Relaxed structures: amorphous Zr85Hf15 oxynitride with 9% N

A learned potential made each cell by melting and quenching, and DFT then relaxed it at 0 K.

A cell of the glass, with its volume free (Hf5N6O59Zr29), relaxed in r2SCAN+rVV10:
99
Lattice="10.6227 0 0 0 10.6227 0 0 0 10.6227" pbc="T T T"
O 2.243 3.983 0.012
Zr 3.272 2.051 0.345
O 5.038 3.362 0.315
Zr 7.653 9.106 0.295
O 10.006 4.407 0.468
O 3.604 8.827 0.614
O 4.741 0.617 0.732
O 0.831 6.557 0.693
O 9.155 7.688 0.787
Hf 4.808 7.207 1.014
O 0.841 9.365 1.069
O 1.436 1.714 1.187
Zr 1 4.67 1.531
O 9.835 0.706 1.641
O 7.301 3.936 1.68
O 7.187 10.518 1.651
Zr 8.135 1.774 1.758
O 6.625 7.891 1.796
O 4.313 5.376 1.924
Hf 5.415 3.705 2.404
Zr 10.524 7.737 2.417
O 3.856 2.326 2.5
Hf 4.964 0.55 2.796
Zr 0.808 0.39 2.852
O 10.17 5.683 2.858
O 1.886 7.143 2.946
O 2.859 10.481 2.941
O 4.311 7.616 3.001
N 6.458 1.896 3.264
O 2.061 4.295 3.341
O 8.981 2.926 3.541
O 8.771 7.947 3.614
Zr 3.323 5.888 3.717
Zr 6.54 7.827 3.783
Zr 8.665 4.874 3.867
N 0.58 9.214 3.861
O 6.818 5.801 3.96
Zr 2.734 8.825 3.991
O 5.157 9.579 4.059
O 4.586 4.233 4.195
O 1.233 1.731 4.312
O 9.367 0.624 4.658
Zr 3.002 2.77 4.767
Hf 7.7 1.856 4.919
O 4.289 1.272 5.054
Zr 9.361 9.214 5.17
O 4.692 6.736 5.285
O 7.238 9.039 5.297
O 7.244 3.728 5.485
O 2.146 6.601 5.617
O 9.542 5.118 5.674
Zr 5.644 5.05 5.907
O 3.235 9.164 5.997
Zr 0.187 1.572 6.065
Zr 5.411 9.875 6.129
O 1.098 3.71 6.22
O 6.579 0.98 6.426
O 4.039 3.659 6.386
O 10.066 7.743 6.434
O 0.562 10.266 6.522
Zr 0.529 5.934 6.724
O 2.225 1.684 6.844
O 9 2.298 6.771
O 7.282 5.926 6.857
Zr 3.576 7.144 7.1
O 8.708 10.156 7.164
Zr 4.924 2.122 7.33
Zr 8.417 4.254 7.322
O 5.491 8.265 7.386
Zr 2.333 10.37 7.644
N 4.402 0.209 7.809
N 4.861 5.715 7.835
O 2.284 5.396 8.024
Zr 1.622 3.383 8.149
N 6.641 2.998 8.243
O 10.294 4.684 8.215
Zr 9.821 8.889 8.203
Zr 7.933 1.075 8.515
Zr 6.496 6.826 8.572
O 3.097 8.546 8.594
O 0.354 1.824 8.733
O 0.409 7.149 8.796
O 3.568 2.868 8.878
O 8.35 7.755 9.037
O 0.895 9.632 9.068
O 8.014 5.191 9.227
O 6.636 10.477 9.396
Zr 3.98 4.895 9.592
Zr 4.656 9.953 9.709
O 2.642 0.487 9.773
O 9.176 10.23 9.804
Zr 9.731 6.14 10.034
O 5.864 8.259 10.096
Hf 6.986 3.746 10.213
O 5.794 5.74 10.305
Zr 1.894 8.133 10.33
Zr 0.342 0.57 10.391
N 8.18 2.11 10.358
O 3.258 6.549 10.367

A cell of the glass, with its volume free (Hf5N6O59Zr29), relaxed in r2SCAN+rVV10:
99
Lattice="10.6317 0 0 0 10.6317 0 0 0 10.6317" pbc="T T T"
Zr 5.74 2.437 0.093
N 3.692 2.496 0.111
Zr 5.713 6.619 0.129
Zr 8.549 5.339 0.232
O 7.288 1 0.323
O 10.182 3.979 0.329
Zr 9.025 2.259 0.402
Zr 1.114 6.914 0.389
O 7.416 3.633 0.657
O 4.617 5.049 0.82
O 1.932 5.039 1.049
O 3.778 10.098 0.979
N 0.05 8.58 1.171
O 6.496 9.281 1.234
O 7.502 6.671 1.329
O 9.243 0.574 1.734
O 9.999 6.071 1.696
Zr 3.187 1.513 1.784
O 2.574 7.415 1.921
O 1.519 0.061 2.039
O 5.458 1.554 2.029
Hf 7.171 0.264 2.34
O 1.332 2.509 2.259
Zr 0.322 4.337 2.308
Zr 8.914 7.829 2.406
Zr 4.61 8.903 2.363
O 9.392 2.921 2.492
O 3.777 3.345 2.636
Zr 3.478 5.366 2.651
O 5.142 6.922 2.668
Zr 1.381 8.851 2.94
Zr 0.078 1.128 3.04
O 8.288 9.53 3.515
O 10.503 7.692 3.707
O 5.763 9.862 3.721
O 1.705 4.908 3.759
O 7.217 1.641 3.888
Zr 5.262 2.836 3.913
O 6.935 4.318 3.934
O 3.241 9.072 3.94
O 3.842 1.199 4.131
O 8.064 6.896 4.144
Zr 8.451 3.131 4.428
O 9.865 4.775 4.383
N 4.479 4.911 4.43
O 0.602 10.24 4.372
Zr 6.122 6.194 4.468
O 10.422 2.24 4.756
Hf 0.886 3.829 5.42
Zr 9.926 6.584 5.43
Zr 7.289 9.395 5.368
Zr 4.083 10.367 5.371
O 5.777 7.936 5.643
O 5.353 2.818 6.003
O 2.561 3.033 5.959
O 0.981 7.924 5.998
O 5.938 0.098 6.137
O 8.761 0.145 6.117
O 8.929 8.271 6.21
Zr 10.524 9.7 6.185
Zr 4.061 4.431 6.434
O 8.108 2.979 6.456
O 5.979 5.533 6.646
O 0.883 5.473 6.676
O 3.482 6.364 6.772
O 0.146 3.052 7.215
N 8.987 5.793 7.204
O 0.453 0.614 7.26
N 3.592 0.631 7.329
Hf 5.526 1.514 7.595
Zr 9.166 1.574 7.612
Zr 1.961 7.326 7.673
Zr 5.225 7.327 7.716
O 3.59 8.652 7.686
Zr 7.425 4.534 7.789
Zr 2.014 1.929 7.926
O 6.938 8.653 7.931
O 3.656 3.413 8.17
O 10.583 8.702 8.222
O 7.402 0.758 8.307
Zr 8.709 7.581 8.319
Zr 0.056 4.619 8.57
O 6.143 3.137 8.8
O 8.861 3.531 8.988
O 4.463 5.985 9.147
O 1.733 5.871 9.174
O 1.453 3.334 9.335
N 7.189 6.119 9.337
Zr 3.488 9.967 9.378
O 1.821 0.411 9.53
O 5.195 0.556 9.499
O 9.831 1.037 9.608
O 9.952 6.398 9.695
Hf 6.862 9.885 9.735
O 1.939 8.401 9.771
O 5.219 8.405 9.781
Hf 3.185 4.369 9.948
O 8.688 9.085 9.931
Zr 0.116 9.787 10.028

A cell of the glass, with its volume free (Hf5N6O59Zr29), relaxed in r2SCAN+rVV10:
99
Lattice="10.8766 0 0 0 10.8766 0 0 0 10.8766" pbc="T T T"
O 0.07 1.088 0.101
O 10.585 3.934 0.142
O 8.078 8.121 0.26
O 1.96 6.058 0.351
O 8.171 5.406 0.61
O 5.897 2.162 0.698
Zr 6.582 6.509 0.658
Hf 0.434 7.379 0.687
O 3.28 2.62 0.974
Zr 1.248 2.679 0.952
N 4.438 7.223 1.111
Zr 1.421 10.369 1.258
O 8.568 2.733 1.552
O 10.435 9.048 1.708
Zr 4.983 9.153 1.728
O 3.475 10.657 1.732
Zr 4.833 3.676 1.772
Zr 9.468 4.669 1.969
O 1.831 8.249 2.077
Hf 8.452 9.084 2.107
O 6.016 5.267 2.282
O 10.48 6.472 2.268
O 8.76 0.135 2.398
O 1.144 1.196 2.364
O 6.754 7.841 2.407
Zr 7.178 1.509 2.473
O 0.418 3.684 2.631
Zr 3.176 6.69 2.652
O 6.082 10.657 2.778
O 3.361 4.595 3.01
O 5.697 2.707 3.395
O 8.401 5.135 3.588
Zr 0.223 8.099 3.733
O 4.059 8.962 3.654
Zr 6.817 6.258 3.895
Zr 4.323 0.19 4.054
N 9.035 8.785 4.053
Zr 1.209 2.663 4.204
O 4.589 6.584 4.207
O 8.001 1.663 4.331
N 0.605 9.988 4.29
Zr 9.544 0.076 4.424
O 2.82 1.522 4.42
O 1.95 6.936 4.376
Zr 3.911 4.689 5.125
O 0.046 1.493 5.252
O 1.797 4.274 5.348
O 5.61 0.926 5.419
O 6.107 4.97 5.403
Zr 6.676 2.772 5.544
O 7.16 7.435 5.55
O 10.474 7.045 5.56
Zr 3.691 8.163 5.572
N 3.611 10.307 5.856
Zr 1.623 10.777 5.903
O 4.61 3.134 6.192
O 8.409 3.545 6.207
Hf 8.932 8.216 6.161
Hf 1.265 6.082 6.279
O 8.889 10.337 6.268
O 3.396 6.082 6.446
O 1.875 8.389 6.474
O 5.109 8.076 7.045
Zr 4.337 1.254 7.094
O 2.306 1.567 7.227
Zr 6.263 6.374 7.15
O 6.767 1.684 7.522
O 10.864 4.604 7.637
N 8.273 6.502 7.68
Zr 8.855 4.456 7.795
O 0.94 10.404 7.796
O 6.367 4.544 8.007
O 10.073 8.57 8.018
Zr 8.185 0.385 8.066
O 1.243 6.642 8.203
O 7.42 9.304 8.396
O 9.912 1.507 8.515
Hf 1.391 8.588 8.504
O 4.366 10.726 8.588
Zr 1.076 1.249 8.874
Zr 5.358 9.071 8.985
O 4.582 2.222 9.107
O 2.97 4.977 9.051
Zr 8.801 7.718 9.25
O 3.342 8.155 9.205
Zr 0.991 4.94 9.443
Zr 6.125 3.342 9.529
O 8.216 3.455 9.461
O 5.883 6.986 9.46
O 1.547 2.979 9.72
O 10.312 6.535 10.034
O 7.921 0.684 10.062
Zr 3.801 6.374 10.077
O 2.311 0.371 10.376
O 0.907 9.025 10.442
Zr 4.293 0.799 10.649
Zr 9.208 2.063 10.589
O 5.278 4.758 10.772
N 5.473 9.972 10.834

A cell of the glass, with its volume free (Hf5N6O59Zr29), relaxed in r2SCAN+rVV10:
99
Lattice="10.7804 0 0 0 10.7804 0 0 0 10.7804" pbc="T T T"
O 9.416 7.779 0.416
N 3.743 1.871 0.493
O 6.51 2.277 0.648
O 8.186 5.018 0.649
Zr 5.234 8.226 0.731
Zr 1.754 1.968 0.756
O 4.38 10.096 1.135
O 10.674 5.598 1.162
O 1.653 10.761 1.262
O 8.433 0.383 1.623
O 10.048 2.895 1.623
Zr 6.447 4.579 1.562
Zr 3.265 5.315 1.724
O 5.087 6.248 1.859
O 3.356 7.939 1.912
Zr 8.942 6.541 2.083
Zr 5.09 1.734 2.205
O 2.029 3.572 2.201
O 6.386 8.425 2.303
O 4.618 3.829 2.489
Zr 2.69 9.764 2.618
Zr 8.672 2.029 2.947
O 6.966 3.074 3.03
O 7.415 5.604 3.024
Zr 7.713 9.746 3.024
O 3.361 0.95 3.135
Zr 0.231 4.254 3.085
O 6.129 0.298 3.212
O 9.175 8.331 3.159
O 2.853 5.959 3.557
O 10.286 6.085 3.588
Zr 4.409 7.371 3.868
O 1.255 9.085 4.011
O 8.752 0.444 4.186
O 9.707 3.141 4.224
O 4.094 9.371 4.154
O 5.045 2.224 4.444
Zr 2.904 2.58 4.398
O 1.16 1.42 4.556
Zr 5.946 4.248 4.668
N 1.345 4.002 4.775
Zr 10.429 7.825 4.773
O 5.865 6.487 4.946
O 7.083 9.32 4.984
Zr 5.14 0.181 5.067
O 3.982 4.234 5.463
O 3.359 7.291 5.643
Zr 1.464 10.451 5.696
Zr 2.384 5.46 5.825
O 8.753 7.156 5.827
O 3.301 1.032 6.007
Zr 0.042 2.68 6.026
O 7.181 3.869 6.002
O 10.263 9.555 6.008
O 0.515 6.556 6.147
Zr 8.419 10.599 6.155
Hf 6.847 7.734 6.436
O 6.422 0.696 6.501
O 8.97 1.659 6.684
O 5.076 9.216 6.713
O 9.704 4.157 6.918
N 0.674 0.944 7.135
O 1.59 3.542 7.306
Zr 9.702 6.1 7.442
N 2.151 9.457 7.432
Hf 3.597 8.015 7.565
Zr 7.941 3.056 7.746
O 5.448 6.764 7.717
N 7.65 9.359 7.677
Hf 2.517 1.697 7.904
O 2.666 6.176 7.863
O 7.9 6.923 8.129
O 6.083 3.773 8.323
Zr 5.932 10.331 8.294
Zr 0.494 10.124 8.607
O 10.264 7.969 8.721
O 4.248 0.779 8.796
O 6.826 1.398 8.934
O 3.483 3.283 8.869
O 8.4 4.748 8.909
Zr 2.103 4.68 9.098
Zr 6.457 5.649 9.067
O 0.115 5.544 9.186
O 4.427 8.867 9.417
Hf 8.3 8.481 9.513
N 1.637 0.837 9.583
O 9.1 2.394 9.683
O 9.419 10.313 9.665
Zr 5.18 2.569 9.779
O 1.598 8.855 10.157
O 0.985 3.423 10.31
O 6.861 9.89 10.255
Zr 3.144 10.376 10.267
Zr 0.479 7.215 10.436
O 6.705 7.253 10.414
Hf 8.103 0.823 10.463
Zr 9.801 4.117 10.474
O 5.287 4.648 10.578
O 2.354 5.95 10.753

A cell of the glass, with its volume free (Hf6N6O61Zr29), relaxed in r2SCAN+rVV10:
102
Lattice="10.8738 0 0 0 10.8738 0 0 0 10.8738" pbc="T T T"
O 1.29 1.765 0.144
N 0.821 4.607 0.107
O 3.448 5.098 0.137
N 6.189 5.651 0.175
O 6.208 0.218 0.278
Hf 10.395 0.939 0.444
O 4.572 8.547 0.46
Zr 9.206 8.655 0.807
Zr 5.191 3.766 0.997
O 7.296 8.011 1.035
O 3.443 2.747 1.141
Zr 1.906 6.16 1.211
O 8.629 10.697 1.223
O 3.477 10.843 1.286
Zr 9.971 4.346 1.551
O 9.595 2.348 1.755
Zr 6.635 6.31 2.113
O 6.091 2.221 2.238
O 0.542 0.453 2.271
O 2.085 8.102 2.272
Zr 7.063 0.425 2.38
Hf 2.479 1.439 2.392
O 8.371 5.291 2.378
Zr 3.881 9.106 2.355
O 0.275 5.716 2.482
O 10.079 8.434 2.523
N 5.464 4.714 2.918
O 5.686 9.95 2.885
O 2.702 5.299 2.963
O 4.965 7.402 3.112
O 1.135 2.807 3.226
Zr 0.706 9.453 3.272
O 2.67 10.497 3.596
Zr 10.118 1.875 3.732
O 7.608 7.248 3.712
O 7.963 1.738 3.946
O 3.834 1.993 3.865
O 9.915 3.949 3.962
Zr 6.001 3.008 4.165
Hf 1.049 4.702 4.151
Hf 4.215 5.771 4.224
O 7.685 10.142 4.293
O 10.361 10.801 4.402
Hf 8.87 5.753 4.451
Zr 6.359 8.619 4.513
O 7.356 4.447 5.038
O 0.818 8.697 5.146
O 10.784 6.09 5.203
O 4.477 9.359 5.151
Zr 3.794 0.475 5.294
O 5.864 1.268 5.415
O 2.469 5.615 5.475
O 4.742 4.278 5.579
O 5.292 6.937 5.681
Zr 7.748 0.497 5.874
O 0.974 3.453 5.944
O 1.847 0.634 6.027
O 9.533 1.667 6.05
N 8.23 6.666 6.197
Zr 0.076 10.449 6.317
Zr 1.12 7.201 6.534
Zr 6.574 5.596 6.58
O 6.721 9.023 6.595
Zr 2.797 3.931 6.814
O 3.742 2.123 6.9
O 9.056 9.958 6.947
Zr 4.711 8.679 7.184
O 2.995 7.507 7.345
O 3.9 10.506 7.309
Zr 10.632 2.694 7.44
O 1.082 9.183 7.55
Hf 8.477 8.071 7.592
O 6.639 4.005 7.814
O 6.861 1.012 7.926
O 1.555 5.443 8.025
O 10.436 7.328 8.009
Zr 2.349 0.735 8.111
O 0.25 0.754 8.075
O 9.704 4.223 8.266
Zr 5.393 2.474 8.362
O 1.657 2.802 8.385
O 3.864 4.205 8.579
O 5.097 6.967 8.554
O 7.542 6.603 8.766
Zr 3.289 6.216 9.048
O 5.55 9.453 9.058
Zr 10.679 5.624 9.438
O 3.848 1.481 9.487
Zr 0.849 8.724 9.516
O 8.089 9.075 9.576
O 2.421 10.106 9.598
Zr 7.554 0.219 9.671
Zr 7.381 4.617 9.686
O 9.113 1.413 9.838
Zr 6.296 7.784 10.117
N 6.204 2.976 10.199
N 1.952 7.205 10.219
Zr 2.365 3.323 10.335
Zr 4.29 10.467 10.385
O 10.197 7.303 10.58
O 9.099 4.825 10.689
O 10.702 9.886 10.797

A cell of the glass, with its volume free (Hf5N6O61Zr30), relaxed in r2SCAN+rVV10:
102
Lattice="10.7774 0 0 0 10.7774 0 0 0 10.7774" pbc="T T T"
O 7.699 7.023 0.085
O 10.452 0.11 0.199
Hf 3.098 1.672 0.203
Zr 2.949 6.674 0.247
O 6.446 3.655 0.342
N 2.771 10.376 0.341
O 1.231 2.603 0.43
Zr 8.139 8.83 0.507
O 5.188 1.009 0.556
O 10.183 6.166 0.654
Hf 10 2.094 0.808
Zr 8.082 5.37 1.097
Hf 0.969 9.444 1.225
Zr 4.816 9.691 1.159
O 8.083 1.337 1.397
O 9.353 3.852 1.585
O 4.095 7.85 1.564
O 9.879 8.723 1.695
O 6.855 9.723 1.883
O 3.336 2.424 1.983
Zr 4.974 4.235 1.964
O 3.066 5.267 1.985
O 6.285 5.71 2.01
O 1.626 7.52 1.956
Zr 1.548 3.691 2.353
Zr 10.587 6.823 2.618
N 0.047 2.208 2.781
O 8.557 6.608 2.75
Zr 6.801 0.774 2.916
O 5.656 2.543 3.121
O 1.23 10.02 3.143
O 4.72 10.727 3.086
Zr 3.713 6.827 3.403
N 0.366 4.989 3.616
O 7.771 4.378 3.677
O 5.568 7.737 3.75
Zr 10.775 0.625 4.037
O 2.644 3.378 4.037
Zr 9.615 3.587 4
N 4.875 5.072 4.023
Zr 6.929 6.274 4.036
Zr 3.686 1.54 4.102
O 7.954 1.932 4.225
O 3.368 8.6 4.311
O 9.108 10.271 4.441
O 0.188 7.584 4.647
O 6.709 10.607 4.73
Zr 6.529 3.395 5.001
Zr 5.273 9.296 5.009
N 1.857 1.025 5.063
Zr 2.084 9.719 5.317
O 2.759 6.28 5.374
O 7.901 7.529 5.407
O 10.158 2.064 5.455
Hf 3.517 4.317 5.557
N 4.681 2.573 5.687
Hf 9.543 8.67 5.7
O 3.97 10.724 5.739
O 6.738 5.273 5.891
Zr 0.503 5.819 5.916
O 9.573 4.682 6.018
Zr 8.15 0.729 6.066
O 0.225 10.185 6.063
O 1.653 4.035 6.394
O 7.586 2.647 6.632
O 5.073 8.266 6.765
Zr 0.841 1.524 6.945
O 10.009 7.175 7.086
O 2.306 8.733 7.126
O 6.396 0.183 7.181
Zr 8.046 6.199 7.236
O 8.602 9.677 7.225
Zr 3.457 7.073 7.315
Zr 4.624 1.283 7.395
O 9.494 1.241 7.694
O 4.001 4.962 7.655
O 2.705 1.986 7.795
O 1.481 6.133 7.821
Zr 8.994 3.351 8.054
O 0.298 3.104 8.318
O 7.086 7.512 8.261
O 7.18 4.614 8.402
Zr 6.263 9.284 8.419
O 0.984 10.766 8.52
Zr 2.045 4.087 8.555
O 4.294 10.381 8.59
O 9.491 5.281 8.728
O 5.776 2.28 8.828
Zr 9.746 10.381 8.95
Zr 2.525 9.545 9.115
O 3.627 7.635 9.217
Zr 5.403 4.315 9.3
Zr 10.698 6.675 9.495
O 9.631 8.49 9.633
O 3.565 3.259 9.831
O 7.796 10.542 9.778
O 8.769 2.53 9.911
O 1.613 5.375 10.159
O 1.387 8.179 10.267
O 5.879 9.037 10.374
Zr 6.919 1.637 10.456
O 4.59 5.5 10.694
